Relaxed point defects in LaYO3 (Pnma)

Each is one defect in a periodic cell, named by the atoms that it adds and removes. Nearby atoms may have rearranged, and its site needn't be the most stable one. Unless it was free, the lattice is the bulk crystal's, which may come from another functional.

One O vacancy (La16O47Y16, charge +2), loosely relaxed in r2SCAN:
79
Lattice="0 0 11.769 -6.0892 -8.5261 5.8845 6.0892 -8.5261 5.8845" pbc="T T T"
Y 0.016 -4.294 2.978
O 0.437 -2.105 3.67
O 1.871 -4.888 4.064
O -1.191 -4.962 4.741
La 0.313 -6.528 5.776
Y -3.092 -8.526 5.895
Y -2.995 -4.238 5.879
Y 2.98 -4.205 5.859
La -0.246 -1.925 5.897
O -3.392 -6.389 6.572
O 2.674 -6.363 6.574
O 1.103 -8.96 6.988
O 1.214 -3.468 7.033
O -4.881 -9.228 7.085
O 4.187 -9.278 7.648
O -2.014 -8.869 7.868
O -2.021 -3.878 7.867
O -0.266 -6.309 8.065
La 2.703 -10.81 8.74
La -3.322 -10.675 8.668
Y 5.888 -8.615 8.668
La -2.566 -6.28 8.741
Y -0.029 -12.727 8.813
La 3.276 -6.259 8.846
Y 0.022 -4.171 8.767
Y -0.003 -8.481 8.892
O 0.35 -10.588 9.6
O 0.388 -2.065 9.563
O 1.917 -13.204 9.897
O 1.94 -4.642 9.881
O 1.801 -7.767 10.024
O -1.34 -7.686 10.569
O -1.117 -13.137 10.724
O 5.062 -8.132 10.675
O -1.077 -4.631 10.702
O 3.455 -10.668 11.014
O -2.752 -10.549 10.97
La 0.295 -14.798 11.657
Y 3.014 -8.528 11.732
La 0.309 -6.252 11.694
Y -3.089 -4.327 11.749
La -0.318 -2.302 11.804
La -0.288 -10.837 11.872
Y -2.9 -8.5 11.927
O 2.724 -6.422 12.538
O -3.408 -6.399 12.599
O -4.987 -8.784 12.709
O 1.13 -3.853 12.847
O 1.121 -12.408 12.852
O 1.237 -9.263 12.909
O -1.9 -12.36 13.64
O -1.821 -9.25 13.566
O 4.247 -9.076 13.572
O -1.904 -3.814 13.614
O -0.398 -15.022 13.908
O -0.34 -6.456 13.964
La 2.762 -10.575 14.612
La -3.277 -10.805 14.729
Y 0.01 -8.576 14.668
Y 0.049 -12.922 14.759
Y -6.057 -8.489 14.754
La 3.319 -6.468 14.817
La -2.734 -6.301 14.85
O 0.395 -10.775 15.45
O 1.884 -8.064 15.803
O 1.791 -13.806 15.938
O -4.245 -7.839 15.878
O -1.234 -13.513 16.482
O 4.873 -7.849 16.499
O -1.123 -8.139 16.569
O 3.371 -10.684 16.887
O -2.665 -10.677 16.986
Y 3.063 -8.547 17.646
La 0.215 -14.974 17.72
Y -2.989 -12.827 17.675
La -0.263 -10.56 17.692
O 1.196 -12.13 18.782
O -1.829 -12.13 19.43
O -0.401 -14.852 19.947

One O vacancy (La16O47Y16, charge +1, atomic moments summing to 0.4 μB), relaxed in r2SCAN:
79
Lattice="0 0 11.769 -6.0892 -8.5261 5.8845 6.0892 -8.5261 5.8845" pbc="T T T"
Y 0.024 -4.311 2.983
O 0.407 -2.155 3.665
O 1.854 -4.94 4.086
O -1.206 -4.985 4.736
La 0.307 -6.536 5.79
Y 3.081 -8.535 5.896
Y -2.994 -4.258 5.898
Y 2.981 -4.233 5.861
La -0.25 -1.935 5.901
O -3.398 -6.405 6.614
O 2.676 -6.37 6.604
O 1.116 -8.942 6.975
O 1.196 -3.501 7.026
O -4.873 -9.246 7.057
O 4.224 -9.248 7.671
O -1.931 -8.942 7.781
O -2.012 -3.822 7.85
O -0.309 -6.322 8.072
La -3.311 -10.627 8.701
Y 5.987 -8.586 8.715
Y -0.024 -12.733 8.792
La 2.736 -10.786 8.761
La -2.641 -6.336 8.813
Y -0.006 -4.188 8.773
Y 0.015 -8.479 8.883
La 3.3 -6.278 8.87
O 0.363 -10.592 9.597
O 0.371 -2.068 9.572
O 1.915 -13.219 9.9
O 1.923 -4.671 9.886
O 1.83 -7.798 10.012
O -1.281 -7.738 10.582
O -1.129 -13.163 10.698
O 5.032 -8.155 10.695
O -1.085 -4.645 10.714
O 3.446 -10.683 11.041
O -2.725 -10.6 10.994
La 0.298 -14.785 11.67
La 0.312 -6.264 11.691
Y 3.012 -8.535 11.751
La -0.302 -2.288 11.829
La -0.303 -10.814 11.858
Y -2.946 -8.503 11.852
O -3.411 -6.388 12.545
O 2.71 -6.42 12.533
O 1.094 -12.416 12.827
O -4.97 -8.85 12.795
O 1.127 -3.87 12.844
O 1.229 -9.265 12.912
O -1.83 -9.241 13.538
O -1.916 -12.351 13.637
O 4.217 -9.05 13.61
O -1.906 -3.817 13.637
O -0.384 -15.001 13.93
O -0.354 -6.459 13.953
La 2.75 -10.584 14.637
La -3.311 -10.776 14.678
Y -0.005 -8.576 14.661
Y 0.032 -12.876 14.754
La 3.325 -6.485 14.809
La -2.744 -6.299 14.811
O 0.37 -10.744 15.454
O 1.888 -8.069 15.806
O 1.819 -13.595 15.905
O -4.25 -7.821 15.879
O -1.232 -13.526 16.48
O 4.866 -7.814 16.499
O -1.127 -8.129 16.559
O -2.678 -10.677 16.932
O 3.398 -10.659 16.902
La 0.257 -15.006 17.649
Y 3.002 -12.811 17.64
Y -3.09 -8.528 17.647
Y -2.99 -12.813 17.67
La -0.285 -10.535 17.714
O 1.214 -12.082 18.801
O -1.82 -12.095 19.413
O -0.389 -14.854 19.889
Y 0.024 -17.008 20.642

One La vacancy (La15O48Y16, charge -3), loosely relaxed in r2SCAN:
79
Lattice="0 0 11.769 -6.0892 -8.5261 5.8845 6.0892 -8.5261 5.8845" pbc="T T T"
Y 0.023 -4.232 2.952
O 0.33 -2.118 3.75
O 1.913 -4.817 4.064
O -1.098 -4.801 4.825
La 0.363 -6.394 5.82
La -0.319 -2.211 6.012
O -3.435 -6.393 6.604
O 2.771 -6.394 6.593
O -4.886 -9.126 7.014
O 1.197 -9.021 7.032
O 1.193 -3.775 7.024
O 4.292 -9.27 7.627
O -1.819 -9.143 7.632
O -1.819 -3.642 7.632
O -0.391 -6.395 8.042
La 2.78 -10.716 8.724
La -3.386 -10.576 8.738
Y -0.013 -8.535 8.86
La -2.735 -6.396 8.905
Y -0.014 -4.256 8.856
La 3.337 -6.398 9.045
O 0.379 -10.636 9.581
O 0.377 -2.153 9.581
O -4.047 -8.165 9.712
O 1.96 -13.318 9.862
O 1.692 -7.852 10.086
O 1.7 -4.928 10.078
O 4.581 -7.987 10.33
O -1.248 -7.915 10.606
O -1.246 -4.87 10.606
O -0.998 -13.085 10.838
O 3.388 -10.691 11.018
O -2.725 -10.63 11.003
La 0.27 -14.925 11.559
Y -3.168 -8.472 11.744
La 0.226 -6.393 11.661
Y -3.006 -12.771 11.773
Y 3.028 -12.801 11.751
Y 3.034 -8.544 11.754
La -0.334 -10.711 11.853
La -0.334 -2.071 11.855
O -3.21 -6.395 12.538
O 2.628 -6.394 12.512
O 1.201 -12.184 12.899
O -4.847 -9.3 12.969
O 1.201 -9.178 12.955
O 1.198 -3.608 12.951
O -1.801 -12.05 13.512
O 4.245 -9.109 13.561
O -1.875 -9.012 13.576
O -1.884 -3.79 13.587
O -0.354 -14.921 13.843
O -0.255 -6.394 14.04
La 2.7 -10.74 14.617
La -3.311 -10.595 14.606
Y -0.014 -16.986 14.737
Y -0.01 -12.857 14.738
Y 0.02 -8.554 14.722
Y -6.081 -8.524 14.677
La -2.675 -6.392 14.737
La 3.243 -6.401 14.694
O 0.325 -10.672 15.518
O 2.046 -13.151 15.596
O -4.13 -7.991 15.746
O 1.911 -7.98 15.839
O -1.506 -13.327 16.217
O -1.101 -7.984 16.591
O 5.087 -8.231 16.715
O 3.362 -10.689 16.887
O -2.705 -10.625 16.901
Y -3.054 -12.773 17.643
Y 2.922 -12.845 17.628
Y -3.061 -8.511 17.632
Y 3.084 -8.546 17.665
La -0.318 -10.581 17.786
O 1.245 -12.014 18.86
O -1.837 -12.196 19.439
O -0.515 -14.921 20.478
Y 0.002 -12.791 20.566

One La vacancy (La15O48Y16, charge -2, atomic moments summing to 0.8 μB), loosely relaxed in r2SCAN:
79
Lattice="0 0 11.769 -6.0892 -8.5261 5.8845 6.0892 -8.5261 5.8845" pbc="T T T"
Y 0.006 -4.219 2.949
O 0.328 -2.09 3.736
O 1.901 -4.803 4.066
O -1.113 -4.794 4.812
La 0.333 -6.396 5.801
La -0.297 -2.203 6.011
O -3.421 -6.391 6.576
O 2.757 -6.398 6.553
O -4.875 -9.153 7.023
O 1.201 -9.035 7.034
O 1.195 -3.763 7.026
O -1.808 -9.162 7.625
O -1.81 -3.62 7.625
O 4.252 -9.18 7.713
O -0.375 -6.393 8.042
La 2.749 -10.721 8.702
La -3.376 -10.578 8.758
Y -0.009 -8.532 8.853
La -2.727 -6.402 8.881
La 3.279 -6.39 8.927
Y -0.011 -4.256 8.852
O 0.365 -10.634 9.59
O 0.364 -2.153 9.587
O -4.045 -8.142 9.715
O 1.954 -13.308 9.867
O 1.748 -7.858 10.04
O 1.761 -4.912 10.031
O 4.665 -7.813 10.404
O -1.235 -7.926 10.613
O -1.233 -4.869 10.612
O -0.997 -13.059 10.852
O -2.734 -10.632 11.032
O 3.423 -10.627 10.993
La 0.274 -14.922 11.52
Y 3.032 -12.776 11.746
Y -3.179 -8.459 11.743
La 0.21 -6.396 11.682
Y -3.009 -12.771 11.776
Y 3.003 -8.525 11.779
Y 2.996 -4.258 11.787
La -0.351 -2.085 11.849
La -0.351 -10.701 11.851
O 2.6 -6.389 12.531
O -3.212 -6.396 12.556
O 1.219 -12.153 12.91
O 1.193 -9.156 12.936
O 1.192 -3.628 12.94
O -4.855 -9.29 12.974
O -1.847 -12.157 13.614
O 4.225 -9.08 13.565
O -1.873 -9.048 13.554
O -1.875 -3.758 13.561
O -0.342 -14.92 13.81
O -0.257 -6.397 14.047
La 2.718 -10.717 14.636
La -3.341 -10.61 14.59
Y 0.032 -16.96 14.697
Y 0.043 -12.881 14.692
Y 0.002 -8.575 14.716
Y 6.082 -8.523 14.679
La 3.231 -6.409 14.717
La -2.678 -6.388 14.761
O 0.329 -10.703 15.505
O 2.054 -13.176 15.594
O -4.138 -8 15.754
O 1.893 -7.995 15.841
O -1.414 -13.49 16.298
O -1.121 -7.99 16.574
O 5.089 -8.251 16.73
O -2.668 -10.687 16.879
O 3.355 -10.692 16.911
Y 2.913 -12.859 17.627
Y -3.058 -8.536 17.632
Y 3.079 -8.552 17.659
La -0.296 -10.589 17.783
O 1.232 -12.031 18.857
O -1.859 -12.219 19.445
O -0.521 -14.919 20.525
Y -0.008 -12.79 20.566

One Y vacancy (La16O48Y15, charge -3), loosely relaxed in r2SCAN:
79
Lattice="0 0 11.769 -6.0892 -8.5261 5.8845 6.0892 -8.5261 5.8845" pbc="T T T"
O 0.42 -2.334 3.774
O 1.819 -5.03 4.152
O -1.191 -4.871 4.739
La 0.32 -6.4 5.844
La -0.27 -2.079 5.849
O -3.415 -6.388 6.566
O 2.711 -6.411 6.646
O -4.842 -9.071 6.872
O 1.038 -8.961 6.9
O 1.19 -3.641 7.036
O 4.014 -9.066 7.711
O -1.894 -8.965 7.68
O -1.889 -3.718 7.734
O -0.374 -6.387 8.105
La -3.597 -10.299 8.726
La 2.792 -10.659 8.79
Y 0.001 -8.527 8.825
La 3.584 -6.739 8.925
La -2.79 -6.399 8.864
Y 0.017 -4.245 8.87
O 0.373 -10.664 9.546
O 0.357 -2.119 9.639
O 1.901 -13.315 9.907
O -4.009 -8.006 9.931
O 1.884 -8.067 9.974
O 1.814 -4.972 10.027
O -1.186 -13.423 10.615
O -1.248 -4.958 10.59
O -1.044 -8.092 10.749
O 4.832 -7.958 10.769
O -2.71 -10.642 11.004
O 3.414 -10.66 11.085
La 0.334 -6.402 11.612
La 0.263 -14.991 11.815
Y -3.043 -12.789 11.762
Y 3.043 -12.788 11.77
La -0.319 -10.643 11.808
Y -2.996 -8.509 11.784
Y 3.026 -8.537 11.84
Y -3.045 -4.265 11.762
Y 3.043 -4.26 11.773
La -0.327 -1.955 12.034
O -3.39 -6.383 12.535
O 2.633 -6.381 12.6
O 1.193 -12.171 12.913
O 1.149 -9.157 12.915
O -4.937 -9.068 12.852
O 1.195 -3.589 12.916
O -1.821 -12.031 13.498
O -1.893 -9.069 13.643
O -1.823 -3.667 13.568
O 4.148 -9.042 13.704
O -0.425 -14.72 13.886
O -0.371 -6.419 13.89
La 2.728 -10.675 14.63
La -3.374 -10.618 14.591
Y -0.054 -12.723 14.72
Y -6.085 -8.525 14.709
Y -0.001 -8.525 14.711
Y 0.06 -4.327 14.699
La -2.726 -6.371 14.787
La 3.377 -6.438 14.828
O 0.37 -10.633 15.527
O -4.147 -7.998 15.71
O 1.902 -7.999 15.767
O 1.817 -13.4 15.853
O -1.195 -13.447 16.508
O -1.15 -7.884 16.502
O 4.937 -7.996 16.567
O -2.634 -10.667 16.82
O 3.388 -10.671 16.881
La 0.322 -15.084 17.387
Y -3.027 -8.514 17.569
Y 2.991 -8.542 17.642
La -0.336 -10.657 17.805
O 1.25 -12.097 18.83
O -1.805 -12.069 19.388
O -0.355 -14.932 19.778
Y -0.021 -12.807 20.551

One Y vacancy (La16O48Y15, charge -2, atomic moments summing to 0.9 μB), loosely relaxed in r2SCAN:
79
Lattice="0 0 11.769 -6.0892 -8.5261 5.8845 6.0892 -8.5261 5.8845" pbc="T T T"
O 0.43 -2.338 3.771
O 1.817 -5.028 4.149
O -1.191 -4.87 4.736
La 0.311 -6.397 5.846
Y 3.045 -4.264 5.878
La -0.26 -2.093 5.855
O -3.42 -6.389 6.572
O 2.708 -6.411 6.642
O -4.849 -9.072 6.886
O 1.047 -8.966 6.902
O 1.192 -3.645 7.039
O -1.896 -8.97 7.683
O 4.018 -9.04 7.716
O -1.891 -3.721 7.735
O -0.376 -6.387 8.108
La -3.572 -10.337 8.73
La 2.778 -10.674 8.803
Y 0 -8.528 8.825
La 3.556 -6.694 8.929
La -2.776 -6.387 8.851
Y 0.014 -4.247 8.869
O 0.376 -10.665 9.544
O 0.358 -2.12 9.642
O 1.904 -13.307 9.905
O -4.013 -8.026 9.927
O 1.884 -8.064 9.971
O 1.822 -4.963 10.019
O -1.19 -13.422 10.614
O -1.251 -4.96 10.589
O -1.052 -8.087 10.748
O 4.838 -7.958 10.75
O -2.706 -10.644 11.009
O 3.42 -10.66 11.08
La 0.334 -6.4 11.61
La 0.26 -14.983 11.806
Y 3.043 -12.789 11.77
La -0.312 -10.645 11.809
Y -2.995 -8.513 11.793
Y 3.017 -8.539 11.838
Y -3.044 -4.265 11.764
Y 3.043 -4.26 11.772
La -0.325 -1.974 12.014
O -3.401 -6.387 12.529
O 2.642 -6.386 12.595
O 1.195 -12.17 12.918
O 1.156 -9.161 12.923
O -4.934 -9.074 12.855
O 1.196 -3.583 12.911
O -1.82 -12.035 13.5
O -1.887 -9.076 13.633
O -1.821 -3.651 13.565
O 4.153 -9.045 13.693
O -0.439 -14.715 13.886
O -0.373 -6.422 13.883
La 2.731 -10.678 14.625
La -3.382 -10.627 14.593
Y -0.048 -12.717 14.725
Y -6.085 -8.524 14.709
Y -0.002 -8.525 14.71
Y 0.054 -4.332 14.692
La -2.731 -6.364 14.793
La 3.386 -6.427 14.825
O 0.373 -10.629 15.533
O -4.152 -7.995 15.72
O 1.897 -7.991 15.777
O 1.814 -13.415 15.858
O -1.192 -13.449 16.514
O -1.156 -7.878 16.493
O 4.933 -7.993 16.566
O -2.642 -10.662 16.825
O 3.397 -10.667 16.889
La 0.319 -15.07 17.402
Y -3.017 -8.51 17.569
Y 2.988 -8.541 17.63
La -0.332 -10.66 17.806
O 1.252 -12.098 18.832
O -1.813 -12.078 19.395
O -0.356 -14.931 19.772
Y -0.02 -12.808 20.556

One interstitial La atom (La17O48Y16, charge +3), loosely relaxed in r2SCAN:
81
Lattice="0 0 11.769 -6.0892 -8.5261 5.8845 6.0892 -8.5261 5.8845" pbc="T T T"
O 0.413 -2.125 3.677
O 1.766 -4.955 4.172
O -1.17 -5.066 4.691
La 0.318 -6.572 5.769
Y 2.895 -4.388 5.95
Y -2.782 -4.539 5.996
La -0.109 -2.133 5.978
O 2.661 -6.452 6.704
O -3.408 -6.445 6.71
O 1.24 -9.148 7.012
O -4.821 -9.15 7.111
O 1.191 -3.678 7.14
O 4.341 -9.111 7.591
O -1.83 -9.129 7.65
O -1.856 -3.694 7.753
O -0.373 -6.433 8.047
La 2.866 -10.65 8.313
La -3.332 -10.664 8.69
Y -6.057 -8.501 8.836
Y -0.017 -8.542 8.793
La 3.345 -6.446 8.939
Y -0.008 -4.325 8.874
La -2.723 -6.445 8.987
O 0.113 -10.662 9.573
O 0.335 -2.135 9.642
O 1.91 -13.121 10.049
O -4.32 -7.808 10.049
O 1.827 -4.997 10.015
O 1.921 -8.22 10.056
O 4.924 -7.735 10.585
O -1.218 -5.036 10.605
O -1.26 -13.246 10.661
O -1.253 -8.08 10.66
O 3.809 -10.691 10.838
O -3.043 -10.654 11.127
La 1.696 -10.638 11.162
La 0.279 -14.792 11.681
La 0.277 -6.529 11.686
Y -2.981 -4.297 11.708
Y -3.192 -8.391 11.824
Y 3.027 -4.252 11.769
Y 3.313 -8.236 11.901
La -0.198 -2.128 11.931
La -1.029 -10.651 12.049
O -3.431 -6.329 12.588
O 2.681 -6.338 12.608
O 1.208 -12.196 12.818
O 1.214 -9.095 12.824
O -4.896 -9.103 13.015
O 1.265 -3.635 12.994
O -1.748 -3.662 13.476
O -1.925 -12.173 13.581
O 4.255 -9.154 13.606
O -1.922 -9.122 13.578
O -0.403 -14.879 13.914
O -0.404 -6.427 13.912
Y 0.022 -12.761 14.678
La 2.804 -10.674 14.717
La -3.467 -10.641 14.677
Y 0.028 -8.545 14.682
Y 0.028 -4.281 14.722
La -2.742 -6.37 14.825
La 3.363 -6.309 14.889
O 0.395 -10.653 15.415
O 1.881 -13.332 15.811
O 1.875 -7.956 15.819
O -4.267 -7.817 15.894
O -1.157 -13.246 16.509
O -1.162 -8.062 16.505
O 4.867 -7.754 16.482
O -2.764 -10.66 16.901
O 3.453 -10.657 16.962
La 0.319 -14.739 17.538
Y 3.104 -8.491 17.59
La -0.329 -10.659 17.687
Y -3.062 -8.537 17.651
O 1.24 -12.168 18.783
O -1.839 -12.201 19.429
O -0.385 -14.892 19.809
Y -0.015 -16.996 20.636
Y -0.016 -12.778 20.565

One interstitial La atom (La17O48Y16, charge +2, atomic moments summing to 0.7 μB), loosely relaxed in r2SCAN:
81
Lattice="0 0 11.769 -6.0892 -8.5261 5.8845 6.0892 -8.5261 5.8845" pbc="T T T"
O 0.335 -2.118 3.579
O 1.761 -4.933 4.156
O -1.163 -5.063 4.663
La 0.304 -6.581 5.752
La -0.039 -2.11 5.919
Y -2.751 -4.472 6.002
Y 2.887 -4.417 5.965
O 2.643 -6.455 6.726
O -3.382 -6.433 6.681
O 1.238 -9.134 7.016
O -4.844 -9.138 7.061
O 1.204 -3.655 7.152
O 4.278 -9.061 7.649
O -1.855 -9.118 7.655
O -1.816 -3.752 7.806
O -0.37 -6.425 8.049
La 2.851 -10.637 8.412
La -3.397 -10.664 8.627
Y -0.021 -8.529 8.79
Y 0.022 -4.319 8.885
La 3.36 -6.475 8.956
La -2.739 -6.403 8.958
O 0.111 -10.663 9.444
O 0.383 -2.139 9.677
O -4.323 -7.8 10.035
O 1.827 -5.047 10.029
O 1.859 -13.165 10.102
O 1.883 -8.196 10.1
O -1.29 -13.235 10.641
O -1.278 -8.08 10.636
O 4.94 -7.745 10.556
O -1.202 -5.02 10.635
O 3.747 -10.686 10.964
O -3.268 -10.648 11.056
La 1.546 -10.649 11.264
La 0.316 -14.784 11.649
La 0.322 -6.53 11.656
Y -2.991 -4.284 11.728
Y 3.035 -4.265 11.75
La -1.178 -10.658 11.758
Y -3.186 -8.35 11.827
Y 3.354 -8.317 11.91
La -0.227 -2.131 11.913
O 2.712 -6.359 12.579
O -3.446 -6.319 12.614
O 1.239 -3.655 12.947
O 1.444 -12.187 13.025
O -4.854 -9.113 13.038
O 1.491 -9.125 13.051
O -1.912 -12.152 13.549
O -1.898 -9.126 13.542
O -1.808 -3.681 13.535
O 4.372 -9.209 13.588
O -0.385 -14.855 13.878
O -0.381 -6.443 13.88
Y 0.037 -16.99 14.683
Y 0.013 -12.716 14.653
La 2.834 -10.681 14.669
La -3.407 -10.63 14.65
Y 0.034 -8.588 14.653
Y 0.017 -4.307 14.688
La -2.723 -6.355 14.846
La 3.341 -6.312 14.859
O 0.401 -10.651 15.494
O 1.838 -13.369 15.876
O 1.83 -7.893 15.881
O -4.258 -7.793 15.902
O -1.177 -13.265 16.481
O -1.18 -8.048 16.473
O 4.873 -7.761 16.491
O -2.739 -10.662 16.909
O 3.47 -10.652 16.987
La 0.312 -14.729 17.513
Y -3.051 -8.53 17.642
Y 3.093 -8.493 17.594
La -0.319 -10.655 17.722
O 1.232 -12.173 18.789
O -1.888 -12.248 19.456
O -0.393 -14.907 19.806
Y 0.006 -17.001 20.639
Y -0.014 -12.793 20.559

One interstitial Y atom (La16O48Y17, charge +3), loosely relaxed in r2SCAN:
81
Lattice="0 0 11.769 -6.0892 -8.5261 5.8845 6.0892 -8.5261 5.8845" pbc="T T T"
Y -0.033 -0.102 2.936
Y 0 -4.354 3.045
O 0.382 -2.27 3.736
O 1.923 -4.981 4.086
O -1.257 -5.222 4.941
La 0.896 -6.439 5.621
La -0.256 -1.994 5.995
Y -1.797 -7.036 6.341
O 2.944 -6.365 6.547
O 1.029 -8.68 6.79
O -3.584 -6.174 6.929
O 1.269 -3.667 7.023
O -4.921 -9.434 7.107
O -1.965 -8.941 7.449
O 4.274 -9.318 7.646
O -1.719 -3.369 7.65
O -0.47 -6.323 7.922
Y -0.027 -12.694 8.768
La 2.727 -10.741 8.835
La -3.306 -10.517 8.756
Y 0.056 -8.424 8.834
Y -0.037 -4.323 8.75
La 3.404 -6.304 8.892
La -2.876 -6.416 9.284
O 0.3 -10.514 9.476
O 1.98 -13.011 9.902
O 1.927 -7.946 9.859
O 1.836 -4.806 9.879
O -4.201 -8.148 9.976
O 0.823 -1.772 10.024
O -1.222 -7.82 10.574
O -1.226 -4.764 10.624
O -0.984 -13.079 10.721
O 5.044 -8.211 10.757
O -2.668 -10.628 11.001
O 3.44 -10.627 11.05
Y -2.926 -12.718 11.667
Y 3.027 -8.507 11.724
La 0.213 -14.767 11.781
La -0.231 -10.68 11.802
Y -2.993 -8.556 11.849
La 0.262 -6.293 11.79
Y 3.056 -4.334 11.757
Y 3.025 -12.622 11.856
La -0.42 -2.412 11.984
O -3.395 -6.392 12.463
O 2.679 -6.435 12.465
O 1.21 -9.113 12.912
O 1.043 -4.017 12.869
O 1.214 -12.118 13.013
O -4.815 -9.127 13.06
O -1.722 -9.39 13.431
O -1.842 -12.465 13.591
O 4.203 -8.861 13.676
O -1.915 -3.857 13.681
O -0.433 -6.468 14.029
O -0.326 -15.024 14.057
La -3.3 -10.904 14.425
La 2.712 -10.484 14.585
Y -0.093 -8.594 14.685
La 3.412 -6.546 14.68
Y 0.013 -12.775 14.802
La -2.841 -6.21 14.774
O 0.404 -10.676 15.535
O 1.885 -7.998 15.813
O 1.702 -13.504 16.038
O -4.401 -7.486 16.061
O -1.546 -8.216 16.358
O -1.265 -13.607 16.482
O 4.847 -7.768 16.5
O -2.526 -10.925 16.688
O 3.445 -10.673 16.846
Y -3.646 -9.178 17.19
La 0.254 -15.037 17.565
Y 2.926 -12.73 17.696
Y 3.171 -8.62 17.652
La -0.362 -10.505 17.752
O 1.218 -11.955 18.832
O -1.875 -12.067 19.407
O -0.297 -14.828 19.849
Y 0.052 -16.965 20.703

One interstitial Y atom (La16O48Y17, charge +2, atomic moments summing to 0.8 μB), loosely relaxed in r2SCAN:
81
Lattice="0 0 11.769 -6.0892 -8.5261 5.8845 6.0892 -8.5261 5.8845" pbc="T T T"
Y -0.053 -0.119 2.961
O 0.301 -2.269 3.742
O 2.032 -4.769 3.977
O -1.238 -5.248 4.881
La 0.976 -5.994 5.859
La -0.278 -1.997 6.016
Y -1.593 -7.21 6.241
O 3.15 -6.367 6.615
O 0.826 -8.553 6.711
O -3.464 -6.283 6.818
O 1.305 -3.713 7.026
O -4.99 -9.396 7.108
O -1.99 -9.051 7.438
O -1.692 -3.392 7.642
O 4.197 -9.236 7.662
O -0.519 -6.274 8.014
Y 0.002 -12.722 8.781
La -3.357 -10.617 8.752
Y 0.034 -8.44 8.841
Y -0.019 -4.261 8.829
La 2.759 -10.762 8.879
La 3.444 -6.361 8.937
La -2.899 -6.437 9.154
O 0.33 -10.529 9.486
O 1.922 -7.992 9.85
O 2.018 -13.025 9.882
O 1.848 -4.87 9.892
O -4.221 -8.155 9.975
O 0.774 -1.83 9.989
O -1.241 -7.784 10.544
O -1.219 -4.694 10.657
O -0.889 -13.115 10.753
O 5.008 -8.19 10.762
O -2.616 -10.618 10.96
O 3.432 -10.658 11.097
Y -2.816 -12.7 11.667
Y 3.008 -8.52 11.746
La 0.177 -14.872 11.812
La -0.187 -10.705 11.849
Y -2.971 -8.549 11.811
La 0.238 -6.274 11.754
Y 3.035 -4.346 11.758
Y 3.069 -12.731 11.853
La -0.496 -2.359 11.998
O -3.417 -6.402 12.491
O 2.645 -6.447 12.469
O 1.036 -3.969 12.842
O 1.231 -9.146 12.958
O 1.296 -12.142 13.069
O -4.794 -9.15 13.056
O -1.674 -9.37 13.379
O -1.752 -12.348 13.578
O 4.207 -8.921 13.641
O -1.896 -3.811 13.653
O -0.46 -6.46 13.962
O -0.253 -15.011 14.12
La -3.24 -10.838 14.43
La 2.72 -10.526 14.575
Y -0.063 -8.543 14.722
La 3.377 -6.51 14.698
Y 0.031 -12.766 14.825
La -2.864 -6.28 14.803
Y -0.002 -4.384 14.793
O 0.396 -10.653 15.557
O 1.842 -7.86 15.816
O 1.735 -13.507 16.024
O -4.508 -7.52 16.048
O -1.76 -8.272 16.166
O -1.248 -13.587 16.503
O 4.787 -7.824 16.478
O -2.566 -10.932 16.712
O 3.367 -10.647 16.871
Y -3.689 -9.163 17.211
La 0.275 -15.04 17.559
Y 3.022 -8.559 17.635
Y 2.928 -12.752 17.701
La -0.39 -10.564 17.776
O 1.216 -11.962 18.836
O -1.862 -12.119 19.414
O -0.31 -14.849 19.83
Y 0.007 -16.996 20.687

O in place of one La atom (La15O49Y16, charge +1), loosely relaxed in r2SCAN:
80
Lattice="0 0 11.769 -6.0892 -8.5261 5.8845 6.0892 -8.5261 5.8845" pbc="T T T"
Y -0.068 -4.126 3.01
O 0.31 -2.036 3.776
O 1.91 -4.628 4.013
O -1.201 -4.915 4.747
La 0.289 -6.475 5.762
La -0.302 -2.128 6.089
O 2.729 -6.371 6.445
O -3.427 -6.443 6.576
O 1.157 -8.968 6.944
O 1.221 -3.655 7.018
O -4.847 -9.304 7.078
O -1.784 -9.228 7.63
O -1.791 -3.692 7.61
O 4.162 -8.921 7.813
O -0.332 -6.408 8.041
La 2.708 -10.567 8.722
La 3.269 -6.498 8.722
La -3.339 -10.635 8.802
Y -5.972 -8.463 8.76
Y -0.006 -8.515 8.843
La -2.718 -6.368 8.842
Y 0.052 -4.299 8.81
O 0.364 -2.166 9.532
O 0.323 -10.647 9.572
O -3.998 -8.116 9.71
O 2.018 -8.193 9.783
O 1.975 -4.831 9.798
O 1.877 -13.427 9.916
O -1.167 -7.884 10.617
O 4.856 -7.604 10.606
O -1.154 -4.668 10.659
O -0.997 -13.01 10.889
O 3.452 -10.643 10.979
O -2.71 -10.589 11.062
La 0.299 -14.893 11.514
Y 3.042 -12.782 11.718
Y -3.131 -8.423 11.745
Y 2.914 -4.285 11.726
Y -3.041 -12.744 11.772
Y 2.919 -8.564 11.789
La -0.373 -2.184 11.776
La -0.355 -10.715 11.856
La -0.048 -6.274 11.906
O 2.474 -6.434 12.394
O -2.84 -6.35 12.547
O 1.069 -3.846 12.837
O 1.23 -12.206 12.931
O -4.827 -9.171 12.993
O 1.223 -9.219 12.961
O -1.807 -9.083 13.524
O 4.284 -9.147 13.478
O -1.839 -3.575 13.524
O -1.831 -12.212 13.634
O -0.328 -14.925 13.859
O -0.225 -6.389 14.206
La 2.759 -10.785 14.618
La -3.351 -10.628 14.569
La 3.1 -6.262 14.615
Y 0.079 -12.886 14.678
Y 0.028 -8.634 14.741
Y 6.059 -8.531 14.713
La -2.653 -6.455 14.866
O 0.347 -10.743 15.516
O 2.09 -13.163 15.616
O -4.154 -8.033 15.786
O 1.904 -7.935 15.808
O -1.269 -13.805 16.473
O -1.153 -8.071 16.57
O 5.157 -8.33 16.805
O -2.646 -10.759 16.864
O 3.336 -10.669 16.921
O -0.582 -14.955 17.009
Y 3.069 -8.541 17.595
Y 2.906 -12.819 17.669
Y -3.083 -8.615 17.661
La -0.292 -10.563 17.786
O 1.21 -12.05 18.877
O -1.964 -12.401 19.476
Y -0.026 -12.78 20.584
O -0.638 -14.932 20.694
